Relaxed structures from a DFT study of Be on In's site at the P core of the 30° Shockley partial in InP (F-43m)

They can include metastable forms and reference structures, such as a clean host or a free molecule. Learned potentials proposed many of the starting structures, and made any amorphous part.

The defect in the dipole's cell (BeIn287P288, net moment 1 μB), relaxed in r2SCAN:
576
Lattice="22.3452 -20.4671 0.9988 21.172 20.4671 -0.9253 0 0 16.707" pbc="T T T"
P 13.01 9.785 -0.406
In 27.544 7.23 -0.252
P 27.516 9.781 -0.254
In 15.437 10.628 -0.278
In 29.908 10.66 -0.341
P 15.472 13.193 -0.255
P 17.894 6.385 -0.229
P 25.141 6.376 -0.193
In 20.312 7.227 -0.192
P 20.291 9.784 -0.208
In 22.706 10.634 -0.204
P 22.715 13.189 -0.165
In 17.899 14.041 -0.176
In 25.125 14.046 -0.205
In 25.209 3.822 -0.131
P 17.976 16.601 -0.084
P 25.193 16.597 -0.131
In 20.407 17.467 -0.061
In 15.831 0.43 0.023
In 22.931 0.412 0.027
P 13.502 -0.496 0.106
In 27.99 -2.986 0.241
P 11.065 -3.974 0.263
In 13.431 -3.058 0.257
P 30.528 -7.234 0.394
P 32.975 -3.748 0.377
In 11.158 -6.474 0.463
In 32.949 -6.335 0.487
P 8.741 -7.278 0.62
In 6.441 -3.029 0.666
In 35.419 -2.946 0.842
P 6.404 -0.459 0.841
In 4.081 0.458 0.98
P 42.957 -0.439 1.092
In 40.566 0.427 1.155
P 4.419 2.995 1.241
P 35.63 -0.403 1.265
In 6.88 3.804 1.297
P 6.928 6.369 1.418
In 35.942 3.91 1.515
P 9.972 -0.686 1.557
P 35.969 6.454 1.558
In 9.363 7.193 1.615
P 11.89 2.909 1.715
P 33.534 3.138 1.707
In 31.143 7.298 1.704
P 31.129 9.838 1.731
In 11.797 10.662 1.664
In 14.295 3.815 1.842
P 14.244 6.377 1.762
P 28.761 6.392 1.83
In 16.667 7.225 1.849
P 16.657 9.786 1.821
In 26.313 10.631 1.841
In 28.813 3.837 1.895
P 21.522 6.374 1.904
In 23.932 7.224 1.896
P 23.905 9.779 1.884
In 19.079 10.633 1.878
P 19.102 13.193 1.915
P 26.309 13.183 1.876
In 21.521 14.047 1.931
P 31.287 -0.454 2.026
P 19.177 2.972 1.952
P 26.422 2.969 1.961
In 21.588 3.819 1.97
P 21.596 16.605 2.018
In 24.021 17.465 1.979
P 24.17 -0.444 2.113
In 12.22 0.382 2.103
In 19.329 0.42 2.132
In 26.566 0.416 2.08
In 21.945 -16.619 2.246
P 16.928 -0.429 2.177
P 19.532 -17.481 2.292
P 22.007 -14.061 2.335
In 24.425 -13.213 2.34
In 21.988 -6.392 2.34
P 21.918 -3.837 2.264
In 17.051 -2.984 2.282
In 24.331 -2.996 2.273
In 33.531 0.669 2.265
In 17.204 -13.181 2.396
P 24.445 -10.652 2.373
P 17.198 -10.631 2.427
In 19.607 -9.788 2.376
In 26.867 -9.813 2.418
P 26.856 -7.251 2.387
P 19.577 -7.234 2.359
In 14.735 -6.391 2.444
P 14.65 -3.84 2.373
P 29.233 -3.84 2.362
In 9.978 -3.143 2.404
In 31.656 -2.972 2.409
In 29.278 -6.403 2.462
P 31.729 -10.693 2.562
In 12.362 -9.78 2.555
P 12.333 -7.231 2.586
P 34.166 -7.225 2.602
In 7.54 -6.433 2.713
In 36.603 -6.408 2.823
P 7.567 -3.889 2.769
In 7.848 0.394 2.76
P 36.666 -3.844 2.911
In 39.118 -3.013 3.011
P 2.985 -0.441 3.09
P 39.372 -0.46 3.23
In 0.597 0.431 3.152
In 36.997 0.396 3.327
P 8.145 2.902 3.373
P 37.107 2.973 3.566
In 10.595 3.712 3.742
P 10.587 6.301 3.726
In 34.77 7.296 3.661
In 32.36 4.003 3.81
P 32.344 6.524 3.798
In 13.002 7.206 3.832
P 13.009 9.783 3.772
In 29.925 10.662 3.834
In 27.552 7.241 3.922
P 27.524 9.792 3.921
In 15.434 10.633 3.9
P 15.462 13.2 3.925
P 15.521 2.967 3.969
P 30.026 2.976 3.972
In 17.946 3.813 4.026
In 25.21 3.823 4.043
P 17.886 6.373 3.95
P 25.149 6.378 3.982
In 20.305 7.221 3.987
P 20.288 9.78 3.969
In 22.703 10.634 3.975
P 22.721 13.193 4.012
In 17.891 14.04 4.006
In 25.134 14.052 3.977
In 30.101 0.405 4.131
P 22.811 2.967 4.066
P 17.96 16.6 4.105
P 25.204 16.613 4.058
In 20.389 17.461 4.116
P 27.726 -0.457 4.206
P 20.573 -0.439 4.206
In 15.636 0.418 4.228
In 22.967 0.415 4.193
P 23.138 -17.477 4.331
In 25.563 -16.62 4.334
In 20.693 -2.992 4.342
P 13.197 -0.44 4.349
In 18.333 -16.618 4.392
P 25.632 -14.06 4.432
In 20.8 -13.204 4.429
P 23.203 -7.243 4.437
In 18.364 -6.388 4.447
P 18.287 -3.835 4.367
P 25.557 -3.849 4.381
In 27.976 -3.002 4.425
P 18.389 -14.058 4.473
In 28.061 -13.223 4.496
P 28.093 -10.657 4.516
P 20.81 -10.645 4.464
In 15.993 -9.787 4.525
In 23.226 -9.801 4.457
P 15.962 -7.238 4.517
In 25.623 -6.407 4.464
In 13.454 -2.994 4.468
P 13.588 -10.631 4.615
In 30.52 -9.807 4.629
P 30.532 -7.23 4.57
P 32.99 -3.744 4.553
In 11.111 -6.35 4.673
In 32.953 -6.333 4.663
P 11.038 -3.768 4.67
P 8.731 -7.258 4.799
In 6.453 -3.003 4.896
In 35.456 -2.988 5.007
P 6.755 -0.443 4.978
In 4.311 0.419 5.125
In 33.566 0.664 5.202
P 42.889 -0.445 5.283
P 35.812 -0.467 5.438
In 40.504 0.431 5.361
P 4.452 2.976 5.407
In 6.895 3.801 5.455
P 6.937 6.369 5.581
In 35.961 3.918 5.667
P 35.97 6.463 5.739
In 9.368 7.197 5.784
In 11.798 10.666 5.84
P 11.839 2.881 5.925
P 33.567 3.116 5.86
P 14.23 6.357 5.944
In 31.136 7.305 5.908
P 31.127 9.842 5.917
In 14.269 3.789 6.033
In 28.803 3.84 6.042
P 28.755 6.394 6.007
In 16.656 7.214 6.025
P 16.652 9.777 5.995
In 26.311 10.624 6.019
P 19.186 2.974 6.127
P 26.414 2.967 6.138
In 21.595 3.82 6.146
P 21.525 6.375 6.079
In 23.935 7.222 6.069
P 23.903 9.776 6.061
In 19.075 10.625 6.055
P 19.101 13.186 6.089
P 26.302 13.175 6.06
In 21.519 14.043 6.106
P 31.455 -0.394 6.198
P 21.587 16.602 6.191
In 24.002 17.475 6.157
P 16.955 -0.437 6.275
P 24.148 -0.448 6.308
In 19.348 0.422 6.266
In 26.537 0.415 6.286
In 21.934 -16.615 6.424
P 21.906 -3.838 6.448
P 19.52 -17.478 6.47
P 22.003 -14.057 6.51
In 24.42 -13.203 6.517
P 24.446 -10.644 6.547
P 19.57 -7.231 6.543
In 21.983 -6.393 6.521
P 14.69 -3.851 6.537
P 29.256 -3.821 6.535
In 17.082 -2.989 6.455
In 24.322 -3 6.454
In 17.207 -13.177 6.573
P 17.195 -10.626 6.612
In 19.605 -9.786 6.557
In 26.871 -9.805 6.596
P 26.865 -7.242 6.562
In 14.748 -6.404 6.608
In 29.288 -6.388 6.638
In 31.679 -2.929 6.579
In 12.096 0.39 6.558
P 31.731 -10.691 6.736
In 12.37 -9.807 6.708
P 12.349 -7.263 6.71
P 34.166 -7.222 6.78
In 7.532 -6.452 6.91
In 9.932 -3.115 6.934
In 36.601 -6.404 7.011
P 7.53 -3.907 6.998
P 36.657 -3.84 7.115
In 39.104 -2.995 7.2
P 3.014 -0.428 7.182
In 7.69 0.435 7.221
In 0.621 0.433 7.271
P 39.298 -0.437 7.443
In 36.911 0.47 7.572
P 8.095 2.958 7.577
P 9.933 -0.641 7.755
P 37.099 3.019 7.751
In 34.757 7.307 7.845
In 10.563 3.737 7.944
P 10.577 6.32 7.906
P 13.01 9.788 7.949
In 32.358 3.909 7.962
P 32.354 6.459 7.968
In 12.998 7.212 8.011
In 29.909 10.652 8.018
P 15.552 2.974 8.143
P 29.998 3.004 8.141
P 17.895 6.387 8.126
In 27.544 7.226 8.104
P 20.288 9.783 8.147
P 27.514 9.778 8.101
In 15.438 10.63 8.077
P 15.473 13.195 8.1
In 30.182 0.462 8.244
P 22.806 2.965 8.247
In 17.963 3.834 8.199
In 25.209 3.82 8.223
P 25.141 6.374 8.161
In 20.313 7.227 8.163
In 22.702 10.63 8.153
P 22.707 13.186 8.192
In 17.901 14.042 8.18
In 25.116 14.037 8.161
P 25.146 16.592 8.242
P 17.981 16.602 8.273
In 20.413 17.467 8.301
P 20.526 -0.434 8.392
P 27.794 -0.437 8.361
In 15.849 0.437 8.387
In 22.929 0.411 8.38
P 23.144 -17.477 8.497
In 25.571 -16.62 8.495
In 20.68 -2.987 8.527
P 13.515 -0.484 8.49
In 18.339 -16.611 8.575
P 18.393 -14.053 8.65
P 25.635 -14.061 8.597
In 20.804 -13.202 8.607
P 20.816 -10.644 8.638
In 23.231 -9.798 8.635
P 23.211 -7.24 8.611
In 18.349 -6.384 8.631
In 25.63 -6.4 8.639
P 18.27 -3.828 8.568
P 25.57 -3.841 8.553
In 27.989 -2.986 8.593
In 28.066 -13.231 8.665
P 28.093 -10.662 8.691
In 15.977 -9.781 8.708
P 15.941 -7.227 8.709
P 30.529 -7.234 8.747
P 32.976 -3.747 8.73
In 13.534 -3.042 8.663
P 13.563 -10.606 8.814
In 30.519 -9.811 8.806
In 32.95 -6.334 8.84
In 11.179 -6.549 8.862
P 11.209 -4.036 8.903
P 8.74 -7.28 8.98
In 6.369 -3.01 9.103
In 35.421 -2.946 9.194
P 6.401 -0.445 9.22
In 4.069 0.462 9.345
P 42.96 -0.438 9.446
In 40.567 0.427 9.507
P 35.631 -0.403 9.616
P 4.412 3 9.597
In 6.867 3.824 9.659
P 6.925 6.383 9.774
In 35.943 3.908 9.867
P 35.97 6.452 9.91
P 9.978 -0.657 10
In 9.363 7.196 9.972
In 11.797 10.664 10.019
P 11.89 2.92 10.073
P 33.535 3.138 10.06
P 14.245 6.381 10.117
In 31.143 7.301 10.061
P 31.13 9.842 10.091
In 14.299 3.821 10.199
In 28.813 3.839 10.249
P 28.761 6.394 10.187
In 16.669 7.228 10.204
P 16.658 9.788 10.176
P 23.908 9.781 10.239
In 19.08 10.634 10.235
In 26.316 10.635 10.198
P 26.314 13.186 10.234
P 19.179 2.974 10.309
P 26.422 2.97 10.316
In 21.59 3.821 10.325
P 21.524 6.376 10.259
In 23.934 7.226 10.251
P 19.103 13.194 10.272
In 21.522 14.048 10.292
P 31.287 -0.454 10.379
In 26.566 0.417 10.434
P 21.599 16.606 10.387
In 24.026 17.465 10.375
P 16.938 -0.428 10.539
P 24.171 -0.444 10.466
In 12.238 0.405 10.498
In 19.336 0.423 10.489
P 19.533 -17.481 10.644
In 21.946 -16.619 10.599
P 21.92 -3.837 10.616
In 24.333 -2.996 10.625
In 33.531 0.668 10.618
P 22.008 -14.061 10.686
In 17.205 -13.181 10.749
In 24.427 -13.213 10.693
P 24.445 -10.653 10.725
In 19.608 -9.788 10.728
P 26.856 -7.252 10.74
P 19.578 -7.234 10.711
In 21.989 -6.392 10.693
P 29.232 -3.84 10.714
In 17.063 -2.983 10.667
P 17.199 -10.631 10.78
In 26.868 -9.815 10.772
In 14.729 -6.389 10.811
In 29.278 -6.403 10.815
P 14.664 -3.836 10.8
In 31.656 -2.972 10.762
P 31.729 -10.691 10.916
In 12.364 -9.774 10.939
P 12.329 -7.226 11.011
P 34.167 -7.224 10.956
In 9.997 -3.108 10.959
In 7.546 -6.428 11.084
P 7.574 -3.883 11.141
In 36.603 -6.407 11.177
In 7.835 0.415 11.157
P 36.666 -3.843 11.265
In 39.118 -3.013 11.366
P 2.978 -0.439 11.453
In 0.592 0.432 11.509
P 39.373 -0.46 11.582
In 36.998 0.394 11.679
P 8.139 2.922 11.728
P 37.108 2.97 11.917
In 34.773 7.286 12.016
In 10.595 3.71 12.111
P 10.586 6.301 12.082
P 13.009 9.782 12.127
In 32.361 4.002 12.164
P 32.345 6.522 12.152
In 13 7.205 12.189
In 29.93 10.682 12.193
P 15.521 2.964 12.323
P 30.026 2.976 12.326
P 17.888 6.374 12.304
P 25.153 6.383 12.336
In 20.306 7.224 12.341
In 27.554 7.25 12.277
P 20.294 9.783 12.323
P 27.531 9.803 12.277
In 15.434 10.633 12.255
In 22.71 10.64 12.332
P 15.461 13.2 12.279
In 25.148 14.064 12.343
P 22.814 2.971 12.42
In 17.944 3.814 12.381
In 25.212 3.828 12.398
P 22.733 13.199 12.369
In 17.89 14.039 12.362
P 25.261 16.622 12.432
In 22.972 0.419 12.548
In 30.101 0.404 12.484
P 17.957 16.599 12.461
In 20.384 17.461 12.477
P 27.726 -0.456 12.56
P 20.58 -0.437 12.562
In 15.639 0.413 12.59
P 23.135 -17.476 12.686
In 18.333 -16.619 12.744
In 25.561 -16.618 12.695
P 18.307 -3.839 12.735
P 25.559 -3.849 12.734
In 20.707 -2.99 12.7
P 13.211 -0.445 12.716
P 18.391 -14.059 12.824
P 25.631 -14.059 12.787
In 20.802 -13.205 12.781
P 20.811 -10.646 12.815
In 23.227 -9.801 12.81
P 23.205 -7.243 12.789
In 18.368 -6.392 12.803
In 25.624 -6.407 12.817
In 27.978 -3.002 12.777
In 28.06 -13.224 12.859
P 28.092 -10.657 12.873
In 15.998 -9.788 12.881
P 15.968 -7.242 12.874
P 30.531 -7.229 12.923
P 32.989 -3.744 12.906
In 13.363 -3.01 12.872
P 13.598 -10.644 12.978
In 30.519 -9.806 12.984
In 32.953 -6.333 13.017
In 11.088 -6.238 13.081
P 8.741 -7.241 13.164
P 10.928 -3.659 13.292
In 6.542 -3.017 13.329
P 6.739 -0.442 13.342
In 35.454 -2.987 13.36
In 4.308 0.42 13.489
P 42.883 -0.444 13.639
In 33.567 0.662 13.554
In 40.501 0.432 13.716
P 35.813 -0.467 13.791
P 4.453 2.977 13.765
In 6.901 3.788 13.827
P 6.939 6.359 13.942
In 35.963 3.911 14.02
P 35.975 6.454 14.092
In 9.367 7.196 14.139
P 33.567 3.114 14.213
In 11.797 10.665 14.194
P 11.825 2.836 14.279
P 14.225 6.34 14.297
In 31.137 7.307 14.26
P 16.651 9.772 14.349
P 31.129 9.843 14.27
In 14.249 3.765 14.385
In 28.804 3.842 14.395
P 21.532 6.382 14.433
P 28.756 6.396 14.36
In 16.649 7.206 14.378
In 23.942 7.236 14.423
P 23.922 9.793 14.414
In 19.074 10.623 14.408
In 26.332 10.658 14.373
P 19.103 13.184 14.442
P 26.349 13.213 14.415
P 19.189 2.977 14.48
P 26.416 2.969 14.491
In 21.598 3.826 14.499
In 21.521 14.044 14.459
P 21.595 16.602 14.543
In 24.015 17.469 14.509
P 16.963 -0.437 14.631
P 31.455 -0.394 14.551
In 19.352 0.424 14.621
In 26.54 0.417 14.64
P 24.151 -0.447 14.662
P 19.518 -17.478 14.825
In 21.932 -16.615 14.78
P 21.917 -3.838 14.804
In 17.076 -2.99 14.807
In 24.329 -2.998 14.808
P 22.002 -14.057 14.865
In 17.209 -13.18 14.926
In 24.419 -13.202 14.873
P 24.446 -10.643 14.902
In 19.609 -9.788 14.91
P 19.577 -7.234 14.897
P 26.864 -7.241 14.917
In 21.987 -6.394 14.875
P 14.692 -3.855 14.89
P 29.255 -3.821 14.889
In 31.678 -2.929 14.932
In 12.005 0.31 14.899
P 17.201 -10.63 14.965
In 26.87 -9.805 14.952
In 14.744 -6.402 14.96
In 29.288 -6.388 14.992
P 31.73 -10.692 15.09
In 12.369 -9.8 15.056
P 12.35 -7.263 15.056
P 34.164 -7.223 15.134
In 7.576 -6.345 15.268
In 36.599 -6.405 15.365
P 7.82 -3.814 15.358
Be 9.909 -3.102 15.361
P 36.652 -3.84 15.469
P 3.006 -0.431 15.536
In 39.098 -2.995 15.553
In 0.617 0.434 15.626
In 7.763 0.379 15.564
P 39.296 -0.437 15.798
In 36.91 0.469 15.927
P 8.116 2.919 15.933
P 9.916 -0.901 16.011
P 37.098 3.018 16.108
In 34.76 7.299 16.193
In 10.569 3.733 16.29
In 32.358 3.907 16.315
P 10.579 6.315 16.258
P 32.355 6.456 16.319
In 12.998 7.208 16.361
P 15.548 2.969 16.493
P 29.998 3.003 16.494
In 17.958 3.831 16.549
In 30.183 0.462 16.597
P 22.807 2.966 16.6
P 20.528 -0.433 16.747
P 27.795 -0.437 16.715
P 23.144 -17.476 16.852
In 18.338 -16.611 16.93
In 25.572 -16.62 16.851
P 18.28 -3.831 16.911
P 25.572 -3.841 16.91
In 20.686 -2.986 16.878
P 18.393 -14.054 17.005
P 25.634 -14.061 16.953
In 20.803 -13.202 16.962
In 28.067 -13.235 17.022
P 28.093 -10.665 17.046
P 20.817 -10.645 16.994
In 23.231 -9.798 16.99
P 23.212 -7.24 16.967
In 18.353 -6.386 16.982
In 25.631 -6.399 16.993
In 15.981 -9.784 17.058
P 15.948 -7.233 17.055
P 13.569 -10.617 17.152
In 30.518 -9.812 17.159
